Relaxed structures: F-43m ZnTe(100) on R-3c TeO3(12-32)

6 cells of ZnTe(100) on 2 of TeO3(12-32), with [011] along [3-2-1-1]; the film is strained by +4.7% and −0.6% in the plane and −2.2% along its normal. The learned potential PET-MAD placed the film on the substrate, for up to three pairs of terminations. DFT then relaxed up to 6 Å on each side of the interface, with the rest of the substrate held and the rest of the film rigid, and the same atoms of each slab alone.

The interface (144 O, 84 Te and 36 Zn atoms), relaxed in r2SCAN+rVV10:
264
Lattice="2.9277 8.1217 0 -11.3115 8.1217 0 0 0 50.4" pbc="T T F"
O -3.461 5.203 6.796
O -7.653 13.325 6.796
O -6.108 5.152 7.681
O 1.011 5.152 7.681
O -5.872 9.25 8.234
O 1.248 9.25 8.234
Te -4.336 5.387 8.364
Te -0.928 5.373 8.372
Te -8.528 13.508 8.364
Te -5.12 13.495 8.372
O -7.716 7.26 8.504
O -0.597 7.26 8.504
O -7.05 9.858 8.591
O 0.069 9.858 8.591
O -9.982 8.603 9.1
O -2.863 8.603 9.1
O -5.036 6.935 9.246
O 2.084 6.935 9.246
O -2.671 5.697 9.293
O -6.863 13.819 9.293
O -4.736 3.972 9.614
O -8.928 12.094 9.614
Te -0.479 0.577 9.904
Te -8.146 8.595 9.879
Te -1.026 8.595 9.879
Te -4.671 8.699 9.904
O -0.222 5.045 10.137
O -4.414 13.167 10.137
O -0.094 2.445 10.16
O -4.286 10.567 10.16
O -6.401 8.664 10.744
O 0.719 8.664 10.744
O -2.403 3.448 10.795
O -6.595 11.57 10.795
O -8.77 9.96 11.095
O -1.651 9.96 11.095
O -8.579 7.285 11.206
O -1.46 7.285 11.206
Te -4.187 3.689 11.46
Te -0.635 3.732 11.489
Te -8.379 11.81 11.46
Te -4.827 11.854 11.489
O -11.106 8.21 11.628
O -3.987 8.21 11.628
O -3.857 5.564 11.737
O -8.049 13.685 11.737
O 1.154 3.904 12.145
O -3.038 12.025 12.145
O -6.189 6.633 12.352
O 0.931 6.633 12.352
O -1.263 5.059 12.707
O -5.455 13.181 12.707
O -1 2.365 12.779
O -5.192 10.486 12.779
Te -7.964 6.914 13.021
Te -4.406 6.911 13.014
Te -0.845 6.914 13.021
Te -8.598 15.033 13.014
O -3.616 3.303 13.249
O -7.808 11.425 13.249
O -7.597 8.756 13.371
O -0.477 8.756 13.371
O -9.742 7.121 13.686
O -2.623 7.121 13.686
O -9.953 9.905 13.929
O -2.833 9.905 13.929
O -4.979 8.27 14.244
O 2.141 8.27 14.244
O -4.768 5.601 14.365
O -8.96 13.722 14.365
Te -0.421 1.989 14.583
Te -8.173 10.111 14.583
Te -4.613 10.111 14.583
Te -1.054 10.111 14.583
O -7.386 6.5 14.802
O -0.267 6.5 14.802
O -0.056 3.83 14.923
O -4.248 11.952 14.923
O -2.201 2.196 15.238
O -6.393 10.317 15.238
O -2.412 4.979 15.481
O -6.604 13.101 15.481
O -4.557 3.345 15.796
O -8.749 11.466 15.796
O -8.539 8.797 15.918
O -1.419 8.797 15.918
Te -4.192 5.186 16.136
Te -0.632 5.186 16.136
Te -8.384 13.307 16.136
Te -4.824 13.307 16.136
O 0.155 1.574 16.354
O -4.037 9.696 16.354
O -3.826 7.027 16.476
O -8.018 15.149 16.476
O -5.972 5.392 16.791
O 1.148 5.392 16.791
O -6.183 8.176 17.034
O 0.937 8.176 17.034
O -8.328 6.541 17.349
O -1.208 6.541 17.349
O -0.998 3.872 17.47
O -5.189 11.994 17.47
Te -0.211 0.261 17.688
Te -7.962 8.382 17.688
Te -4.403 8.382 17.688
Te -0.843 8.382 17.688
O -3.616 4.771 17.907
O -7.808 12.893 17.907
O -7.597 10.224 18.028
O -0.477 10.224 18.028
O -9.742 8.589 18.343
O -2.623 8.589 18.343
O -9.953 11.373 18.586
O -2.833 11.373 18.586
O -0.787 1.616 18.901
O -4.979 9.738 18.901
O -4.768 7.069 19.022
O 2.351 7.069 19.022
Te -3.981 3.457 19.241
Te -0.421 3.457 19.241
Te -8.173 11.579 19.241
Te -4.613 11.579 19.241
O -7.386 7.967 19.459
O -0.267 7.967 19.459
O -7.176 5.299 19.58
O -0.056 5.298 19.58
O -2.201 3.664 19.895
O -6.393 11.785 19.895
O -2.412 6.447 20.138
O -6.604 14.569 20.138
O -4.557 4.812 20.453
O -8.749 12.934 20.453
O -8.559 10.26 20.57
O -1.439 10.26 20.563
Te -7.748 6.642 20.817
Te -4.191 6.647 20.812
Te -0.632 6.654 20.811
Te -8.383 14.776 20.807
O 0.161 3.08 21.026
O -4.051 11.179 21.026
O -10.923 8.507 21.136
O -3.808 8.497 21.154
O -5.968 6.878 21.465
O 1.151 6.878 21.462
O -1.989 1.543 21.67
O -6.188 9.633 21.692
O -8.312 8.02 22.037
O -1.195 8.035 22.03
O -0.996 5.335 22.162
O -5.19 13.464 22.182
Te -0.216 1.752 22.326
Te -7.97 9.875 22.333
Te -4.408 9.85 22.348
Te -0.847 9.899 22.331
O -3.629 6.258 22.606
O -7.824 14.374 22.615
O -3.355 3.607 22.661
O -7.566 11.708 22.665
O -9.75 10.105 23.009
O -2.628 10.126 22.995
O -5.75 4.739 23.221
O 1.369 4.767 23.276
O 2.315 8.532 23.64
O -4.964 11.145 23.631
O -0.733 3.044 23.666
O -4.814 8.571 23.736
Te -8.136 13.011 23.94
Te -3.982 4.903 23.951
Te -0.404 4.922 23.952
Te -4.571 12.987 23.972
O -0.244 9.56 24.131
O -7.055 6.738 24.249
O 0.041 6.801 24.18
O -7.406 9.55 24.163
O -9.473 7.89 24.486
O -2.184 5.232 24.584
O -2.385 8.118 24.646
O -6.361 13.273 24.595
O -4.507 6.338 25.211
O -4.219 3.711 25.329
Te -7.795 8.072 25.285
Te -0.605 8.119 25.32
O -8.504 11.854 25.342
O -8.669 14.461 25.318
Te 0.037 0.12 25.395
Te -4.171 8.164 25.489
O -4.163 12.63 25.745
O -0.043 4.655 25.802
O 1.084 8.511 26.087
O -6.239 8.398 26.241
Zn -2.735 11.761 26.577
Zn -9.489 12.81 26.617
O -1.192 7.395 26.895
O -8.779 7.638 26.914
Zn -1.299 5.471 27.245
Te -6.234 11.974 28.257
Te -1.689 10.325 28.418
Te -3.54 6.197 28.455
Te -0.014 0.795 28.815
Te -8.603 8.203 28.841
Te 0.802 5.053 28.868
Zn -2.725 8.307 29.799
Zn -4.217 4.24 30.027
Zn -5.598 13.672 30.038
Zn -6.594 10.402 30.178
Zn 0.195 2.968 30.329
Zn 1.648 7.092 30.316
Te -6.308 5.029 31.524
Te -0.588 7.755 31.534
Te -4.756 9.046 31.498
Te -2.025 3.635 31.58
Te -8.929 10.374 31.627
Te -7.564 14.435 31.684
Zn -1.25 5.667 33.103
Zn -5.509 7.021 33.103
Zn -9.767 8.374 33.103
Zn 0.213 9.728 33.103
Zn -4.045 11.081 33.103
Zn -8.303 12.435 33.103
Te -0.585 0.93 34.559
Te 0.879 4.991 34.559
Te -3.379 6.344 34.559
Te -7.638 7.698 34.559
Te -1.915 10.405 34.559
Te -6.174 11.759 34.559
Zn 0.147 2.96 36.078
Zn -4.112 4.313 36.078
Zn 1.611 7.021 36.078
Zn -2.648 8.374 36.078
Zn -6.906 9.728 36.078
Zn -5.442 13.789 36.078
Te -1.982 3.637 37.534
Te -6.24 4.991 37.534
Te -0.518 7.698 37.534
Te -4.777 9.051 37.534
Te -9.035 10.405 37.534
Te -7.571 14.466 37.534
Zn -1.25 5.667 39.053
Zn -5.509 7.021 39.053
Zn -9.767 8.374 39.053
Zn 0.213 9.728 39.053
Zn -4.045 11.081 39.053
Zn -8.303 12.435 39.053
Te -0.598 0.939 40.508
Te 0.895 4.987 40.508
Te -3.393 6.353 40.508
Te -7.622 7.694 40.508
Te -1.9 10.402 40.508
Te -6.187 11.768 40.508
Zn -4.108 4.316 42.047
Zn 1.614 7.023 42.047
Zn -6.903 9.731 42.047
Zn 0.15 2.961 42.05
Zn -2.645 8.375 42.05
Zn -5.439 13.79 42.05
Te -1.894 3.908 43.576
Te -6.319 4.735 43.579
Zn -5.505 7.03 43.629
Te -0.597 7.442 43.579
Te -4.688 9.322 43.576
Zn 0.217 9.737 43.629
Te -9.113 10.149 43.579
Zn -8.3 12.444 43.629
Te -7.483 14.737 43.576

The strained slab of F-43m ZnTe(100) alone (36 Te and 36 Zn atoms), relaxed in r2SCAN+rVV10:
72
Lattice="2.9277 8.1217 0 -11.3115 8.1217 0 0 0 28.8" pbc="T T F"
Zn -1.287 5.706 6.833
Zn -9.803 8.413 6.834
Zn -4.081 11.121 6.835
Te -0.823 1.045 6.864
Te 1.047 4.956 6.863
Te -3.618 6.46 6.863
Te -7.47 7.663 6.861
Te -1.748 10.37 6.863
Te -6.412 11.874 6.865
Zn -4.143 4.353 8.447
Zn 1.579 7.06 8.446
Zn -6.938 9.767 8.447
Zn 0.115 3 8.454
Zn -2.68 8.414 8.454
Zn -5.472 13.828 8.455
Te -2.014 3.685 9.925
Te -6.273 5.02 9.923
Te -0.551 7.727 9.923
Te -4.809 9.099 9.925
Te -9.069 10.435 9.924
Te -7.603 14.513 9.924
Zn -1.281 5.705 11.441
Zn -5.539 7.059 11.441
Zn -9.798 8.412 11.441
Zn 0.183 9.766 11.441
Zn -4.076 11.12 11.441
Zn -8.334 12.473 11.441
Te -0.615 0.968 12.897
Te 0.849 5.029 12.897
Te -3.41 6.382 12.897
Te -7.668 7.736 12.897
Te -1.946 10.443 12.897
Te -6.205 11.797 12.897
Zn 0.116 2.998 14.416
Zn -4.142 4.351 14.416
Zn 1.58 7.059 14.416
Zn -2.678 8.412 14.416
Zn -6.937 9.766 14.416
Zn -5.473 13.827 14.416
Te -2.013 3.675 15.872
Te -6.271 5.029 15.872
Te -0.549 7.736 15.872
Te -4.807 9.09 15.872
Te -9.066 10.443 15.872
Te -7.602 14.504 15.872
Zn -1.281 5.705 17.391
Zn -5.539 7.059 17.391
Zn -9.798 8.412 17.391
Zn 0.183 9.766 17.391
Zn -4.076 11.12 17.391
Zn -8.334 12.473 17.391
Te -0.629 0.977 18.846
Te 0.864 5.025 18.846
Te -3.423 6.392 18.846
Te -7.652 7.732 18.846
Te -1.93 10.44 18.846
Te -6.218 11.806 18.846
Zn 0.119 2.999 20.388
Zn -4.139 4.354 20.384
Zn 1.583 7.062 20.384
Zn -2.675 8.413 20.388
Zn -6.934 9.769 20.384
Zn -5.47 13.828 20.388
Te -1.924 3.946 21.914
Te -6.35 4.773 21.917
Te -0.627 7.48 21.917
Te -4.719 9.36 21.914
Te -9.144 10.188 21.917
Te -7.514 14.775 21.914
Zn -5.535 7.068 21.967
Zn 0.187 9.775 21.967
Zn -8.33 12.482 21.967

The interface (144 O, 84 Te and 36 Zn atoms), relaxed in r2SCAN+rVV10:
264
Lattice="2.9277 8.1217 0 -11.3115 8.1217 0 0 0 51.2" pbc="T T F"
O -3.461 5.203 6.54
O -7.653 13.325 6.54
O -6.108 5.152 7.425
O 1.011 5.152 7.425
O -5.872 9.25 7.978
O 1.248 9.25 7.978
Te -4.336 5.387 8.108
Te -0.928 5.373 8.115
Te -8.528 13.508 8.108
Te -5.12 13.495 8.115
O -7.716 7.26 8.248
O -0.597 7.26 8.248
O -7.05 9.858 8.335
O 0.069 9.858 8.335
O -9.982 8.603 8.844
O -2.863 8.603 8.844
O -2.671 5.697 9.037
O -5.036 6.935 8.99
O 2.084 6.935 8.99
O -6.863 13.819 9.037
O -4.736 3.972 9.358
O -8.928 12.094 9.358
Te -0.479 0.577 9.648
Te -8.146 8.595 9.623
Te -1.026 8.595 9.623
Te -4.671 8.699 9.648
O -0.094 2.445 9.904
O -0.222 5.045 9.88
O -4.286 10.567 9.904
O -4.414 13.167 9.88
O -2.403 3.448 10.539
O -6.401 8.664 10.488
O 0.719 8.664 10.488
O -6.595 11.57 10.539
O -8.77 9.96 10.838
O -1.651 9.96 10.838
O -8.579 7.285 10.95
O -1.46 7.285 10.95
Te -4.187 3.689 11.204
Te -0.635 3.732 11.233
Te -8.379 11.81 11.204
Te -4.827 11.854 11.233
O -11.106 8.21 11.372
O -3.987 8.21 11.372
O -3.857 5.564 11.481
O -8.049 13.685 11.481
O 1.154 3.904 11.889
O -3.038 12.025 11.889
O -6.189 6.633 12.095
O 0.931 6.633 12.095
O -1 2.365 12.523
O -1.263 5.059 12.451
O -5.192 10.486 12.523
O -5.455 13.181 12.451
Te -7.964 6.914 12.765
Te -4.406 6.911 12.758
Te -0.845 6.914 12.765
Te -8.598 15.033 12.758
O -3.616 3.303 12.993
O -7.808 11.425 12.993
O -7.597 8.756 13.115
O -0.477 8.756 13.115
O -9.742 7.121 13.43
O -2.623 7.121 13.43
O -9.953 9.905 13.672
O -2.833 9.905 13.672
O -4.979 8.27 13.988
O 2.141 8.27 13.988
O -4.768 5.601 14.109
O -8.96 13.722 14.109
Te -0.421 1.989 14.327
Te -8.173 10.111 14.327
Te -4.613 10.111 14.327
Te -1.054 10.111 14.327
O -7.386 6.5 14.546
O -0.267 6.5 14.546
O -0.056 3.83 14.667
O -4.248 11.952 14.667
O -2.201 2.196 14.982
O -6.393 10.317 14.982
O -2.412 4.979 15.225
O -6.604 13.101 15.225
O -4.557 3.345 15.54
O -8.749 11.466 15.54
O -8.539 8.797 15.661
O -1.419 8.797 15.661
Te -4.192 5.186 15.88
Te -0.632 5.186 15.88
Te -8.384 13.307 15.88
Te -4.824 13.307 15.88
O 0.155 1.574 16.098
O -4.037 9.696 16.098
O -3.826 7.027 16.219
O -8.018 15.149 16.219
O -5.972 5.392 16.534
O 1.148 5.392 16.534
O -6.183 8.176 16.777
O 0.937 8.176 16.777
O -8.328 6.541 17.092
O -1.208 6.541 17.092
O -0.998 3.872 17.214
O -5.189 11.994 17.214
Te -0.211 0.261 17.432
Te -7.962 8.382 17.432
Te -4.403 8.382 17.432
Te -0.843 8.382 17.432
O -3.616 4.771 17.65
O -7.808 12.893 17.65
O -7.597 10.224 17.772
O -0.477 10.224 17.772
O -9.742 8.589 18.087
O -2.623 8.589 18.087
O -9.953 11.373 18.33
O -2.833 11.373 18.33
O -0.787 1.616 18.645
O -4.979 9.738 18.645
O -4.768 7.069 18.766
O 2.351 7.069 18.766
Te -3.981 3.457 18.985
Te -0.421 3.457 18.985
Te -8.173 11.579 18.985
Te -4.613 11.579 18.985
O -7.386 7.967 19.203
O -0.267 7.967 19.203
O -7.176 5.299 19.324
O -0.056 5.298 19.324
O -2.201 3.664 19.639
O -6.393 11.785 19.639
O -2.412 6.447 19.882
O -6.604 14.569 19.882
O -4.557 4.812 20.197
O -8.749 12.934 20.197
O -1.446 10.24 20.292
O -8.527 10.285 20.367
Te -0.627 6.648 20.549
Te -7.751 6.66 20.541
Te -4.195 6.66 20.542
Te -8.379 14.765 20.558
O 0.161 3.078 20.766
O -4.028 11.173 20.765
O -10.918 8.493 20.898
O -3.808 8.504 20.903
O -5.972 6.875 21.203
O 1.153 6.863 21.215
O -1.978 1.512 21.382
O -6.182 9.642 21.475
O -8.334 8.014 21.763
O -1.165 8.004 21.804
O -0.974 5.377 21.947
O -5.218 13.46 21.86
Te -0.826 9.865 22.041
Te -0.213 1.746 22.066
Te -4.4 9.87 22.105
Te -7.957 9.845 22.162
O -3.625 6.255 22.323
O -3.362 3.574 22.359
O -7.849 14.363 22.384
O -7.6 11.692 22.516
O -2.59 10.045 22.768
O -9.767 10.098 22.781
O -5.757 4.683 22.881
O 1.359 4.754 23.104
O -0.774 3.048 23.345
O -4.935 11.213 23.345
O 2.272 8.57 23.444
O -4.76 8.57 23.489
Te -4.014 4.883 23.604
Te -4.568 13.112 23.627
Te -0.419 4.903 23.731
O -0.185 9.53 23.846
Te -8.15 13.033 23.756
O -7.071 6.802 23.951
O -7.407 9.466 23.965
O -2.234 5.099 24.26
O 0.078 6.706 24.308
O -9.512 7.908 24.253
O -6.331 13.287 24.337
O -2.295 7.758 24.366
O -4.534 6.207 24.909
O -4.267 3.61 25
Te -11.129 8.304 25.12
Te -0.657 8.27 25.138
O -8.63 14.559 25.115
Te -4.101 8.05 25.188
Te -7.846 8.108 25.293
O -8.453 12.033 25.286
O -3.991 12.63 25.392
O -0.071 4.308 25.545
Te -2.973 10.972 25.853
O -6.002 8.427 26.012
O 0.933 8.422 26.197
O -1.441 9.402 26.428
O -8.624 9.397 26.474
Zn -8.178 13.211 26.772
Te -1.609 4.193 26.852
Te -5.774 14.203 27.3
Zn -2.116 1.728 27.619
Zn -5.218 9.177 27.731
Zn -9.004 8.606 28.195
Zn -3.475 10.823 28.48
Zn -0.547 5.577 28.755
Te 0.124 1.292 29.346
Te -9.384 13.434 29.269
Te -2.638 6.886 29.421
Te -1.007 10.757 29.462
Te -6.793 8.28 29.624
Te -5.32 12.254 29.659
Zn 1.045 3.282 30.902
Zn -3.204 4.788 30.943
Zn 2.532 7.397 30.936
Zn -1.725 8.724 31.023
Zn -7.401 6.126 31.068
Zn -5.991 10.206 31.141
Te -1.064 4.064 32.467
Te -5.322 5.418 32.467
Te 0.4 8.125 32.467
Te -3.859 9.479 32.467
Te -8.117 10.832 32.467
Te -6.653 14.893 32.467
Zn -1.796 2.033 33.986
Zn -0.332 6.094 33.986
Zn -4.591 7.448 33.986
Zn -8.849 8.801 33.986
Zn -3.127 11.509 33.986
Zn -7.385 12.862 33.986
Te 0.333 1.357 35.442
Te 1.797 5.418 35.442
Te -2.461 6.771 35.442
Te -6.72 8.125 35.442
Te -0.998 10.832 35.442
Te -5.256 12.186 35.442
Zn 1.065 3.387 36.96
Zn -3.194 4.74 36.96
Zn -7.452 6.094 36.96
Zn 2.529 7.448 36.96
Zn -1.73 8.801 36.96
Zn -5.988 10.155 36.96
Te -1.064 4.064 38.417
Te -5.322 5.418 38.417
Te 0.4 8.125 38.417
Te -3.859 9.479 38.417
Te -8.117 10.832 38.417
Te -6.653 14.893 38.417
Zn -1.783 2.054 39.928
Zn -0.345 6.073 39.929
Zn -4.578 7.468 39.928
Zn -8.862 8.78 39.929
Zn -3.14 11.488 39.929
Zn -7.372 12.882 39.928
Te 0.337 1.365 41.424
Te 1.799 5.426 41.387
Te -2.458 6.78 41.424
Te -6.718 8.133 41.387
Te -0.995 10.84 41.387
Te -5.252 12.194 41.424
Zn -3.782 4.949 42.777
Zn -6.853 5.905 42.778
Zn 1.94 7.656 42.777
Zn -1.13 8.613 42.778
Zn -6.577 10.363 42.777
Zn -9.647 11.32 42.778
Te -5.328 5.39 44.681
Te 0.394 8.098 44.681
Te -8.123 10.805 44.681

The strained slab of F-43m ZnTe(100) alone (36 Te and 36 Zn atoms), relaxed in r2SCAN+rVV10:
72
Lattice="2.9277 8.1217 0 -11.3115 8.1217 0 0 0 32" pbc="T T F"
Te -1.048 4.051 6.768
Te -3.843 9.465 6.767
Te -6.64 14.88 6.769
Zn -1.585 2.561 8.686
Zn -0.5 5.538 8.685
Zn -4.379 7.975 8.685
Zn -9.017 8.245 8.686
Zn -3.294 10.952 8.684
Zn -7.174 13.389 8.687
Te 0.355 1.343 10.043
Te 1.818 5.403 10
Te -2.439 6.757 10.042
Te -6.698 8.11 9.999
Te -0.977 10.818 10
Te -5.233 12.172 10.042
Zn 1.111 3.375 11.557
Zn -3.194 4.724 11.557
Zn -7.405 6.082 11.557
Zn 2.528 7.431 11.557
Zn -1.683 8.79 11.557
Zn -5.988 10.138 11.556
Te -1.041 4.05 13.006
Te -5.299 5.404 13.006
Te 0.423 8.111 13.006
Te -3.835 9.464 13.006
Te -8.094 10.818 13.006
Te -6.63 14.879 13.006
Zn -1.773 2.019 14.524
Zn -0.309 6.08 14.524
Zn -4.568 7.434 14.524
Zn -8.826 8.787 14.524
Zn -3.104 11.494 14.524
Zn -7.362 12.848 14.524
Te 0.356 1.343 15.981
Te 1.82 5.404 15.981
Te -2.438 6.757 15.981
Te -6.697 8.111 15.981
Te -0.974 10.818 15.981
Te -5.233 12.172 15.981
Zn 1.088 3.373 17.499
Zn -3.17 4.726 17.499
Zn -7.429 6.08 17.499
Zn 2.552 7.434 17.499
Zn -1.707 8.787 17.499
Zn -5.965 10.141 17.499
Te -1.041 4.05 18.956
Te -5.299 5.404 18.956
Te 0.423 8.111 18.956
Te -3.835 9.464 18.956
Te -8.094 10.818 18.956
Te -6.63 14.879 18.956
Zn -1.76 2.039 20.467
Zn -0.322 6.059 20.468
Zn -4.554 7.454 20.467
Zn -8.839 8.766 20.468
Zn -3.117 11.473 20.468
Zn -7.349 12.868 20.467
Te 1.822 5.412 21.926
Te -6.694 8.119 21.926
Te -0.972 10.826 21.926
Te 0.36 1.351 21.963
Te -2.435 6.765 21.963
Te -5.229 12.18 21.963
Zn -3.759 4.934 23.316
Zn -6.829 5.891 23.317
Zn 1.963 7.642 23.316
Zn -1.107 8.598 23.317
Zn -6.553 10.349 23.316
Zn -9.624 11.306 23.317
Te -5.305 5.376 25.219
Te 0.418 8.083 25.219
Te -8.099 10.791 25.219
